Relaxed surfaces of Sc3Sb2S (Immm)

Miller indices refer to the conventional cell with roughly a = 4.0 Å, b = 5.7 Å, c = 11.9 Å. A slab's termination, or an adsorbate's site, needn't be the most stable one. Unless it was free, the lattice is the bulk crystal's, which may come from another functional.

A (001) slab (6 S, 12 Sb and 18 Sc atoms), relaxed in r2SCAN:
36
Lattice="5.7277 0 0 0 7.9204 0 0 0 33.0284" pbc="T T F"
S 2.864 7.92 7.578
Sc 0 7.919 7.817
Sc 2.864 1.76 9.442
Sb 0 2.184 9.384
Sb 0 5.737 9.389
Sc 2.864 6.161 9.443
Sb 2.864 3.96 11.367
Sc 0 0.003 11.567
Sb 2.864 0 11.585
Sc 0 3.957 11.691
S 0 1.972 13.461
Sc 2.864 2.043 13.533
S 0 5.949 13.454
Sc 2.864 5.877 13.534
Sc 0 3.977 15.247
Sc 0 7.904 15.254
Sb 2.864 0 15.581
Sb 2.864 3.96 15.637
Sb 0 1.981 17.392
Sb 0 5.94 17.447
Sc 2.864 1.963 17.782
Sc 2.864 5.957 17.775
Sc 0 0.063 19.495
Sc 0 3.897 19.495
S 2.864 3.969 19.567
S 2.864 7.912 19.574
Sc 2.864 1.984 21.337
Sb 0 5.941 21.443
Sc 2.864 5.937 21.461
Sb 0 1.98 21.661
Sb 2.864 0.203 23.64
Sb 2.864 3.756 23.644
Sc 0 4.181 23.586
Sc 0 7.7 23.586
Sc 2.864 5.941 25.211
S 0 5.941 25.451
